Relaxed crystal structures

Zn3GeO5 (P63/mmc), relaxed in r2SCAN:
{"group": "P6_3/mmc", "cell": {"a": 3.176, "c": 20.906}, "sites": [["Zn", "2a", 0, 0, 0], ["Zn", "4f", "1/3", "2/3", 0.1135], ["Ge", "2b", 0, 0, 0.25], ["O", "2c", "1/3", "2/3", 0.25], ["O", "4e", 0, 0, 0.1644], ["O", "4f", "1/3", "2/3", 0.5565]]}

Zn3GeO5 (P21), relaxed in r2SCAN:
{"group": "P2_1", "cell": {"a": 6.627, "b": 5.18, "c": 13.592, "beta": 97.17}, "sites": [["Zn", "2a", 0.0157, 0.6091, 0.0692], ["Zn", "2a", 0.5202, 0.6088, 0.0692], ["Ge", "2a", 0.2829, 0.1103, 0.1285], ["Ge", "2a", 0.8176, 0.6211, 0.2692], ["Zn", "2a", 0.0834, 0.1204, 0.3272], ["Zn", "2a", 0.5802, 0.12, 0.3285], ["Zn", "2a", 0.1161, 0.6276, 0.4683], ["Zn", "2a", 0.6149, 0.6271, 0.4646], ["O", "2a", 0.0546, -0.016, 0.0683], ["O", "2a", 0.4801, -0.0164, 0.0683], ["O", "2a", 0.278, 0.4456, 0.1088], ["O", "2a", 0.7871, 0.5353, 0.1435], ["O", "2a", 0.3142, 0.0398, 0.2559], ["O", "2a", 0.8195, 0.9583, 0.2834], ["O", "2a", 0.0474, 0.4977, 0.3303], ["O", "2a", 0.6155, 0.4972, 0.3278], ["O", "2a", 0.1211, 0.0094, 0.4664], ["O", "2a", 0.6144, 0.0095, 0.4696]]}

Zn3GeO5 (P21), relaxed in r2SCAN:
{"group": "P2_1", "cell": {"a": 6.64, "b": 5.166, "c": 13.448, "beta": 97.22}, "sites": [["Zn", "2a", 0.0174, 0.6199, 0.071], ["Zn", "2a", 0.519, 0.62, 0.071], ["Ge", "2a", 0.2831, 0.1174, 0.13], ["Ge", "2a", 0.8168, 0.4374, 0.2668], ["Zn", "2a", 0.0815, 0.935, 0.3243], ["Zn", "2a", 0.5806, 0.9357, 0.3257], ["Zn", "2a", 0.1163, 0.4268, 0.4682], ["Zn", "2a", 0.6153, 0.4279, 0.4653], ["O", "2a", 0.0539, 0.9952, 0.0684], ["O", "2a", 0.4807, 0.9951, 0.0683], ["O", "2a", 0.279, 0.4546, 0.1135], ["O", "2a", 0.7864, 0.541, 0.1421], ["O", "2a", 0.3143, 0.0215, 0.2559], ["O", "2a", 0.8182, 0.099, 0.2786], ["O", "2a", 0.0474, 0.5574, 0.3288], ["O", "2a", 0.6152, 0.5582, 0.327], ["O", "2a", 0.1199, 1.0442, 0.4655], ["O", "2a", 0.6148, 1.0446, 0.4689]]}

Zn3GeO5 (P-1), relaxed in r2SCAN:
{"group": "P-1", "cell": {"a": 5.709, "b": 8.321, "c": 6.13, "alpha": 93.05, "beta": 61.69, "gamma": 73.11}, "sites": [["Ge", "2i", 0.0744, 0.7503, 0.2994], ["Zn", "2i", 0.6665, 0.5606, 0.2851], ["Zn", "2i", 0.889, 0.1428, 0.211], ["Zn", "2i", 0.3239, 0.3338, 0.1954], ["O", "2i", 0.0446, 0.5539, 0.2088], ["O", "2i", 0.4362, 0.7192, 0.1758], ["O", "2i", 0.9226, 0.9021, 0.174], ["O", "2i", 0.0969, 0.1965, 0.3662], ["O", "2i", 0.5627, 0.3516, 0.3295]]}

Zn3GeO5 (Cc), relaxed in r2SCAN:
{"group": "Cc", "cell": {"a": 10.678, "b": 5.629, "c": 8.345, "beta": 111.86}, "sites": [["Ge", "4a", 0.048, 0.8461, 0.976], ["Zn", "4a", 0.2433, 0.8247, 0.3745], ["Zn", "4a", 0.3429, 0.3474, 0.5735], ["Zn", "4a", 0.4436, 0.8346, 0.766], ["O", "4a", -0.0153, 0.135, -0.0281], ["O", "4a", 0.0929, 0.7095, 0.1783], ["O", "4a", 0.1955, 0.1465, 0.4294], ["O", "4a", 0.3059, 0.6715, 0.5885], ["O", "4a", 0.4182, 0.175, 0.8124]]}

Zn3GeO5 (P2), relaxed in r2SCAN:
{"group": "P2", "cell": {"a": 5.962, "b": 5.949, "c": 21.129, "beta": 97.95}, "sites": [["Ge", "1a", 0, 0, 0], ["Zn", "1c", 0.5, -0.0057, 0], ["O", "2e", 0.2327, 0.234, 0.0073], ["O", "2e", 0.2275, 0.7855, -0.0022], ["Zn", "2e", 0.7759, 0.5005, 0.0499], ["Zn", "2e", 0.8219, -0.0046, 0.1448], ["Zn", "2e", 0.3618, 0.0081, 0.2478], ["Ge", "2e", 0.3011, 0.2535, 0.0983], ["Zn", "2e", 0.3049, 0.7519, 0.0981], ["O", "2e", 0.0648, 0.0228, 0.0905], ["O", "2e", 0.0728, 0.483, 0.1061], ["O", "2e", 0.5139, 0.0226, 0.0993], ["O", "2e", 0.5142, 0.482, 0.0972], ["Ge", "2e", 0.0995, 0.5055, 0.1974], ["Zn", "2e", 0.5919, 0.5134, 0.1982], ["O", "2e", 0.3222, 0.272, 0.1894], ["O", "2e", 0.3245, 0.7219, 0.199], ["O", "2e", 0.8654, 0.2675, 0.1995], ["O", "2e", 0.8653, 0.7156, 0.1948], ["Ge", "2e", 0.8888, 0.2378, 0.2866], ["Zn", "2e", 0.8905, 0.7483, 0.2945], ["O", "2e", 0.1108, 0.0193, 0.2996], ["O", "2e", 0.1168, 0.4694, 0.2885], ["O", "2e", 0.6732, 0.015, 0.2957], ["O", "2e", 0.6891, 0.4646, 0.297], ["Zn", "2e", 0.2015, -0.0015, 0.3951], ["Zn", "2e", 0.2055, 0.493, 0.3883], ["Zn", "2e", 0.6881, -0.0002, 0.3932], ["Zn", "2e", 0.6864, 0.4918, 0.3912], ["O", "2e", 0.4488, 0.2468, 0.4042], ["O", "2e", 0.4538, 0.7451, 0.4091], ["O", "2e", 0.9535, 0.2465, 0.4047], ["O", "2e", 0.9524, 0.7407, 0.3968], ["Ge", "1d", 0.5, 0.7424, 0.5], ["Zn", "1d", 0.5, 0.247, 0.5], ["Zn", "1b", 0, 0.2571, 0.5], ["Zn", "1b", 0, 0.7443, 0.5], ["O", "2e", 0.268, 0.9708, 0.5011], ["O", "2e", 0.2674, 0.5179, 0.5009]]}

Zn3GeO5 (R-3m), relaxed in r2SCAN:
{"group": "R-3m", "cell": {"a": 5.947, "c": 72.438}, "sites": [["Zn", "3a", 0, 0, 0], ["Zn", "18h", 0.5028, 0.4972, 0.6992], ["Zn", "18h", 0.5001, 0.4999, 0.4002], ["Zn", "18h", 0.4974, 0.5026, 0.1011], ["Zn", "6c", 0, 0, 0.8002], ["Zn", "9d", 0.5, 0, 0.5], ["Ge", "6c", 0, 0, 0.3243], ["Ge", "6c", 0, 0, 0.4002], ["Ge", "6c", 0, 0, 0.4757], ["Ge", "6c", 0, 0, 0.1252], ["O", "6c", 0, 0, 0.3489], ["O", "18h", 0.4974, 0.5026, 0.3501], ["O", "6c", 0, 0, 0.0492], ["O", "18h", 0.4835, 0.5165, 0.0517], ["O", "6c", 0, 0, 0.7512], ["O", "18h", 0.5165, 0.4835, 0.7487], ["O", "6c", 0, 0, 0.4512], ["O", "18h", 0.5033, 0.4967, 0.4504], ["O", "6c", 0, 0, 0.1499], ["O", "18h", 0.4981, 0.5019, 0.1501]]}

Zn3GeO5 (C2/m), relaxed in r2SCAN:
{"group": "C2/m", "cell": {"a": 10.472, "b": 5.931, "c": 24.582, "beta": 100.17}, "sites": [["Ge", "2a", 0, 0, 0], ["Ge", "4i", 0.221, 0, 0.0906], ["Ge", "4i", 0.5777, 0, 0.3081], ["Ge", "4i", 0.7977, 0, 0.4011], ["Ge", "2c", 0, 0, 0.5], ["Zn", "4i", 0.3128, 0, 0.9699], ["Zn", "4i", 0.4829, 0, 0.4267], ["Zn", "4i", 0.1048, 0, 0.3764], ["Zn", "8j", 0.4543, 0.2521, 0.1011], ["Zn", "4i", 0.4032, 0, 0.1985], ["Zn", "4i", 0.9449, 0, 0.2188], ["Zn", "8j", 0.1636, 0.2602, 0.1941], ["Zn", "8j", 0.3326, 0.2422, 0.3002], ["Zn", "4f", 0.25, 0.25, 0.5], ["O", "4i", 0.3505, 0, 0.0512], ["O", "4i", 0.8784, 0, 0.0471], ["O", "8j", 0.1021, 0.2111, 0.0501], ["O", "4i", 0.0387, 0, 0.1576], ["O", "4i", 0.5431, 0, 0.1527], ["O", "8j", 0.2873, 0.2199, 0.14], ["O", "4i", 0.7772, 0, 0.2444], ["O", "4i", 0.2634, 0, 0.2458], ["O", "8j", 0.0215, 0.2804, 0.2582], ["O", "4i", 0.4465, 0, 0.3466], ["O", "4i", 0.9161, 0, 0.3534], ["O", "8j", 0.1932, 0.287, 0.3522], ["O", "4i", 0.1321, 0, 0.4576], ["O", "4i", 0.6729, 0, 0.4476], ["O", "8j", 0.3989, 0.2809, 0.4509]]}

Zn3GeO5 (Pmn21), relaxed in r2SCAN:
{"group": "Pmn2_1", "cell": {"a": 6.645, "b": 26.729, "c": 5.169}, "sites": [["Zn", "4b", 0.2508, 0.0357, 0.6104], ["Zn", "4b", 0.2491, 0.1633, 0.9355], ["Zn", "4b", 0.2505, 0.2344, 0.4352], ["Zn", "4b", 0.2498, 0.3609, 0.12], ["Zn", "4b", 0.2492, 0.4316, 0.6282], ["Zn", "2a", 0, 0.4652, 0.1276], ["Zn", "2a", 0.5, 0.4646, 0.1278], ["Ge", "2a", 0, 0.0646, 0.1076], ["Ge", "2a", 0.5, 0.1343, 0.4384], ["Ge", "2a", 0, 0.2637, 0.9378], ["Ge", "2a", 0.5, 0.3319, 0.6179], ["O", "4b", 0.2134, 0.0338, 0.9855], ["O", "2a", 0, 0.0566, 0.445], ["O", "2a", 0.5, 0.0716, 0.5332], ["O", "2a", 0, 0.1273, 0.0127], ["O", "2a", 0.5, 0.1425, 0.1011], ["O", "4b", 0.2863, 0.165, 0.5603], ["O", "4b", 0.213, 0.2328, 0.0602], ["O", "2a", 0, 0.2557, 0.6007], ["O", "2a", 0.5, 0.2698, 0.5135], ["O", "2a", 0, 0.3266, 0.0341], ["O", "2a", 0.5, 0.3376, 0.9561], ["O", "4b", 0.2841, 0.3624, 0.4975], ["O", "4b", 0.2481, 0.4319, 0.0109], ["O", "2a", 0, 0.4641, 0.5119], ["O", "2a", 0.5, 0.4651, 0.5111]]}

Zn3GeO5 (Pca21), relaxed in r2SCAN:
{"group": "Pca2_1", "cell": {"a": 26.442, "b": 6.626, "c": 5.149}, "sites": [["Zn", "4a", 0.2142, 0.6279, 0.62], ["Zn", "4a", 0.2141, 0.1252, 0.6203], ["Ge", "4a", 0.1839, 0.8768, 0.1187], ["Ge", "4a", 0.1188, 0.3756, 0.4152], ["Zn", "4a", 0.0883, 0.6253, 0.9135], ["Zn", "4a", 0.0873, 0.1251, 0.9146], ["Zn", "4a", 0.017, 0.6243, 0.4056], ["Zn", "4a", 0.018, 0.1247, 0.4072], ["O", "4a", 0.2146, 0.6589, 0.999], ["O", "4a", 0.2147, 0.0944, 0.9992], ["O", "4a", 0.1874, 0.8765, 0.4583], ["O", "4a", 0.1821, 0.3766, 0.5211], ["O", "4a", 0.1214, 0.8763, 0.0056], ["O", "4a", 0.1124, 0.3742, 0.0765], ["O", "4a", 0.0874, 0.5903, 0.5354], ["O", "4a", 0.0879, 0.1599, 0.5365], ["O", "4a", 0.0171, 0.6277, 0.0223], ["O", "4a", 0.0151, 0.1233, 0.023]]}

Zn3GeO5 (P21), no spin, relaxed in r2SCAN:
{"group": "P2_1", "cell": {"a": 6.66, "b": 5.258, "c": 13.428, "beta": 97.22}, "sites": [["Zn", "2a", 0.019, 0.6199, 0.0698], ["Zn", "2a", 0.5174, 0.6198, 0.07], ["Ge", "2a", 0.2824, 0.1182, 0.1283], ["Ge", "2a", 0.8173, 0.4508, 0.2658], ["Zn", "2a", 0.0799, 0.9496, 0.3207], ["Zn", "2a", 0.5808, 0.9529, 0.3212], ["Zn", "2a", 0.1172, 0.5648, 0.4722], ["Zn", "2a", 0.6166, 0.5661, 0.4688], ["O", "2a", 0.0543, 0.9901, 0.0694], ["O", "2a", 0.4804, 0.9899, 0.0693], ["O", "2a", 0.2777, 0.4483, 0.1082], ["O", "2a", 0.7858, 0.5362, 0.1385], ["O", "2a", 0.314, 0.0385, 0.2562], ["O", "2a", 0.8209, 0.1191, 0.2841], ["O", "2a", 0.0487, 0.5723, 0.3223], ["O", "2a", 0.6129, 0.5758, 0.3204], ["O", "2a", 0.121, 0.948, 0.4697], ["O", "2a", 0.6151, 0.9507, 0.4713]]}

Zn3GeO5 (P21/c), relaxed in r2SCAN:
{"group": "P2_1/c", "cell": {"a": 5.672, "b": 10.558, "c": 8.581, "beta": 114.03}, "sites": [["Ge", "4e", 0.7375, 0.0942, 0.7769], ["Zn", "4e", 0.1347, 0.1006, 0.5962], ["Zn", "4e", 0.8973, 0.1475, 0.1847], ["Zn", "4e", 0.5262, 0.1668, 0.3871], ["O", "4e", 0.4639, 0.1445, 0.5959], ["O", "4e", -0.0013, 0.1699, 0.7532], ["O", "4e", 0.6737, 0.1578, 0.9442], ["O", "4e", 0.2319, 0.0715, 0.217], ["O", "4e", 0.8293, 0.087, 0.3733]]}

Zn3GeO5 (P21/c), relaxed in r2SCAN:
{"group": "P2_1/c", "cell": {"a": 5.584, "b": 14.515, "c": 6.071, "beta": 118.28}, "sites": [["Zn", "4e", 0.0017, 0.1983, 0.1589], ["Zn", "4e", 0.0383, 0.5314, 0.7382], ["Zn", "4e", 0.471, 0.592, 0.2594], ["Ge", "4e", 0.4286, 0.1357, 0.7041], ["O", "4e", 0.1455, 0.079, 0.1207], ["O", "4e", 0.158, 0.2109, 0.5272], ["O", "4e", 0.27, 0.0279, 0.6884], ["O", "4e", 0.3311, 0.6244, 0.904], ["O", "4e", 0.3846, 0.6668, 0.478]]}
